Relaxed structures from a DFT study of BF3 adsorbed on Ir(111), with a quarter layer of O in fcc hollows (2×2)

They can include metastable forms and reference structures, such as a clean host or a free molecule. Learned potentials proposed many of the starting structures, and made any amorphous part.

A slab (BF3Ir64O4), relaxed in r2SCAN+rVV10 with the first 32 atoms held:
72
Lattice="10.8437 0 0 -5.4218 9.3909 0 0 0 25" pbc="T T F"
Ir 0 1.565 5
Ir 2.711 1.565 5
Ir 5.422 1.565 5
Ir 8.133 1.565 5
Ir -1.355 3.913 5
Ir 1.355 3.913 5
Ir 4.066 3.913 5
Ir 6.777 3.913 5
Ir -2.711 6.261 5
Ir 0 6.261 5
Ir 2.711 6.261 5
Ir 5.422 6.261 5
Ir -4.066 8.608 5
Ir -1.355 8.608 5
Ir 1.355 8.608 5
Ir 4.066 8.608 5
Ir 1.355 0.783 7.213
Ir 4.066 0.783 7.213
Ir 6.777 0.783 7.213
Ir 9.488 0.783 7.213
Ir 0 3.13 7.213
Ir 2.711 3.13 7.213
Ir 5.422 3.13 7.213
Ir 8.133 3.13 7.213
Ir -1.355 5.478 7.213
Ir 1.355 5.478 7.213
Ir 4.066 5.478 7.213
Ir 6.777 5.478 7.213
Ir -2.711 7.826 7.213
Ir 0 7.826 7.213
Ir 2.711 7.826 7.213
Ir 5.422 7.826 7.213
Ir -1.352 2.349 9.385
Ir 1.359 2.348 9.396
Ir 4.072 2.349 9.385
Ir 6.781 2.345 9.397
Ir -2.703 4.69 9.381
Ir 0.001 4.691 9.383
Ir 2.719 4.691 9.38
Ir 5.423 4.69 9.385
Ir -4.062 7.045 9.383
Ir -1.35 7.04 9.394
Ir 1.359 7.045 9.383
Ir 4.069 7.04 9.396
Ir -5.413 9.386 9.379
Ir -2.71 9.387 9.383
Ir 0.009 9.387 9.381
Ir 2.711 9.387 9.385
Ir 0.058 1.597 11.636
Ir 2.648 1.6 11.638
Ir 5.484 1.601 11.636
Ir 8.068 1.603 11.637
Ir 1.356 3.826 11.611
Ir 6.778 3.842 11.635
Ir -1.347 3.916 11.565
Ir 4.062 3.916 11.563
Ir -2.652 6.295 11.635
Ir -0.076 6.305 11.609
Ir 2.786 6.304 11.611
Ir 5.361 6.298 11.638
Ir -1.356 8.54 11.635
Ir 4.068 8.543 11.636
Ir -4.065 8.608 11.559
Ir 1.357 8.6 11.565
O 4.062 0.78 12.819
O 9.49 0.782 12.823
O 1.354 5.479 12.835
O 6.778 5.483 12.819
B 1.304 5.5 14.542
F 0.153 4.829 14.777
F 1.28 6.831 14.786
F 2.449 4.854 14.852

A slab (BF3Ir64O4), relaxed in r2SCAN+rVV10 with the first 32 atoms held:
72
Lattice="10.8437 0 0 -5.4218 9.3909 0 0 0 25" pbc="T T F"
Ir 0 1.565 5
Ir 2.711 1.565 5
Ir 5.422 1.565 5
Ir 8.133 1.565 5
Ir -1.355 3.913 5
Ir 1.355 3.913 5
Ir 4.066 3.913 5
Ir 6.777 3.913 5
Ir -2.711 6.261 5
Ir 0 6.261 5
Ir 2.711 6.261 5
Ir 5.422 6.261 5
Ir -4.066 8.608 5
Ir -1.355 8.608 5
Ir 1.355 8.608 5
Ir 4.066 8.608 5
Ir 1.355 0.783 7.213
Ir 4.066 0.783 7.213
Ir 6.777 0.783 7.213
Ir 9.488 0.783 7.213
Ir 0 3.13 7.213
Ir 2.711 3.13 7.213
Ir 5.422 3.13 7.213
Ir 8.133 3.13 7.213
Ir -1.355 5.478 7.213
Ir 1.355 5.478 7.213
Ir 4.066 5.478 7.213
Ir 6.777 5.478 7.213
Ir -2.711 7.826 7.213
Ir 0 7.826 7.213
Ir 2.711 7.826 7.213
Ir 5.422 7.826 7.213
Ir -1.352 2.349 9.385
Ir 1.359 2.348 9.396
Ir 4.072 2.349 9.385
Ir 6.781 2.345 9.397
Ir -2.703 4.69 9.381
Ir 0.001 4.691 9.383
Ir 2.719 4.691 9.38
Ir 5.423 4.69 9.385
Ir -4.062 7.045 9.383
Ir -1.35 7.04 9.394
Ir 1.359 7.045 9.383
Ir 4.069 7.04 9.396
Ir -5.413 9.386 9.379
Ir -2.71 9.387 9.383
Ir 0.009 9.387 9.381
Ir 2.711 9.387 9.385
Ir 0.058 1.597 11.636
Ir 2.648 1.6 11.638
Ir 5.483 1.601 11.636
Ir 8.068 1.603 11.637
Ir 1.355 3.826 11.611
Ir 6.777 3.842 11.635
Ir -1.347 3.916 11.565
Ir 4.062 3.916 11.563
Ir -2.652 6.295 11.635
Ir -0.077 6.305 11.609
Ir 2.787 6.304 11.611
Ir 5.36 6.298 11.638
Ir -1.356 8.54 11.635
Ir 4.068 8.543 11.636
Ir -4.065 8.608 11.559
Ir 1.357 8.6 11.565
O 4.062 0.78 12.819
O 9.49 0.782 12.823
O 1.354 5.479 12.835
O 6.777 5.484 12.819
B 1.309 5.507 14.543
F 0.153 4.846 14.784
F 1.296 6.838 14.782
F 2.45 4.853 14.851

A slab (BF3Ir64O4), relaxed in rev-vdW-DF2 with the first 32 atoms held:
72
Lattice="10.9141 0 0 -5.4571 9.4519 0 0 0 25.1625" pbc="T T F"
Ir 0 1.575 5.032
Ir 2.729 1.575 5.032
Ir 5.457 1.575 5.032
Ir 8.186 1.575 5.032
Ir -1.364 3.938 5.032
Ir 1.364 3.938 5.032
Ir 4.092 3.938 5.032
Ir 6.821 3.938 5.032
Ir -2.729 6.302 5.032
Ir 0 6.302 5.032
Ir 2.729 6.302 5.032
Ir 5.457 6.302 5.032
Ir -4.092 8.664 5.032
Ir -1.364 8.664 5.032
Ir 1.364 8.664 5.032
Ir 4.092 8.664 5.032
Ir 1.364 0.788 7.26
Ir 4.092 0.788 7.26
Ir 6.821 0.788 7.26
Ir 9.55 0.788 7.26
Ir 0 3.15 7.26
Ir 2.729 3.15 7.26
Ir 5.457 3.15 7.26
Ir 8.186 3.15 7.26
Ir -1.364 5.514 7.26
Ir 1.364 5.514 7.26
Ir 4.092 5.514 7.26
Ir 6.821 5.514 7.26
Ir -2.729 7.877 7.26
Ir 0 7.877 7.26
Ir 2.729 7.877 7.26
Ir 5.457 7.877 7.26
Ir -1.361 2.359 9.442
Ir 4.098 2.36 9.444
Ir -2.723 4.722 9.446
Ir -0.004 4.727 9.448
Ir 2.737 4.73 9.443
Ir 5.459 4.721 9.449
Ir 1.366 7.095 9.449
Ir -2.722 9.438 9.44
Ir 5.46 9.437 9.435
Ir 1.367 2.349 9.47
Ir 6.826 2.362 9.465
Ir -4.089 7.081 9.45
Ir -1.354 7.083 9.487
Ir 4.089 7.081 9.484
Ir 0.011 9.447 9.455
Ir 2.725 9.447 9.462
Ir -1.331 3.942 11.637
Ir 1.365 3.865 11.602
Ir 4.061 3.947 11.637
Ir -4.091 8.65 11.638
Ir 1.367 8.674 11.641
Ir 0.039 1.57 11.701
Ir 2.688 1.577 11.706
Ir 5.497 1.626 11.705
Ir 8.139 1.626 11.71
Ir 6.823 3.878 11.709
Ir -2.663 6.317 11.708
Ir -0.002 6.306 11.677
Ir 2.735 6.312 11.68
Ir 5.392 6.321 11.717
Ir -1.39 8.615 11.698
Ir 4.125 8.618 11.697
O 4.113 0.784 12.94
O 9.529 0.786 12.943
O 6.823 5.509 12.924
O 1.368 6.11 13.246
F 1.352 8.476 13.788
B 1.369 7.07 14.409
F 0.213 6.938 15.109
F 2.538 6.957 15.092

A slab (BF3Ir64O4), relaxed in vdW-DF2 with the first 32 atoms held:
72
Lattice="11.2731 0 0 -5.6365 9.7628 0 0 0 25.99" pbc="T T F"
Ir 0 1.627 5.198
Ir 2.818 1.627 5.198
Ir 5.637 1.627 5.198
Ir 8.455 1.627 5.198
Ir -1.409 4.068 5.198
Ir 1.409 4.068 5.198
Ir 4.227 4.068 5.198
Ir 7.045 4.068 5.198
Ir -2.818 6.509 5.198
Ir 0 6.509 5.198
Ir 2.818 6.509 5.198
Ir 5.637 6.509 5.198
Ir -4.227 8.949 5.198
Ir -1.409 8.949 5.198
Ir 1.409 8.949 5.198
Ir 4.227 8.949 5.198
Ir 1.409 0.814 7.499
Ir 4.227 0.814 7.499
Ir 7.045 0.814 7.499
Ir 9.864 0.814 7.499
Ir 0 3.254 7.499
Ir 2.818 3.254 7.499
Ir 5.637 3.254 7.499
Ir 8.455 3.254 7.499
Ir -1.409 5.695 7.499
Ir 1.409 5.695 7.499
Ir 4.227 5.695 7.499
Ir 7.045 5.695 7.499
Ir -2.818 8.136 7.499
Ir 0 8.136 7.499
Ir 2.818 8.136 7.499
Ir 5.637 8.136 7.499
Ir 4.232 2.436 9.744
Ir 9.865 2.435 9.743
Ir -2.814 4.878 9.745
Ir -0.006 4.885 9.746
Ir 2.829 4.885 9.739
Ir 1.409 7.332 9.746
Ir -2.811 9.745 9.743
Ir 5.639 9.742 9.737
Ir 1.408 2.421 9.772
Ir 7.047 2.446 9.773
Ir 5.638 4.878 9.75
Ir -1.398 7.314 9.795
Ir 4.216 7.313 9.795
Ir 7.048 7.314 9.755
Ir 0.013 9.759 9.757
Ir 2.813 9.761 9.767
Ir 1.406 3.98 11.973
Ir -1.366 4.073 12.009
Ir 4.184 4.079 12.008
Ir -4.223 8.925 12.009
Ir 1.412 8.974 12.007
Ir 0.082 1.648 12.108
Ir 2.722 1.662 12.115
Ir 5.716 1.712 12.116
Ir 8.361 1.714 12.12
Ir 7.044 3.973 12.11
Ir -2.687 6.542 12.116
Ir -0.013 6.529 12.076
Ir 2.828 6.531 12.076
Ir 5.499 6.551 12.125
Ir -1.433 8.847 12.11
Ir 4.258 8.857 12.106
O 4.241 0.812 13.246
O 7.043 5.709 13.223
O 9.838 0.818 13.258
O 1.411 6.338 13.662
F 1.398 8.726 14.227
B 1.411 7.292 14.84
F 0.246 7.159 15.548
F 2.586 7.174 15.534
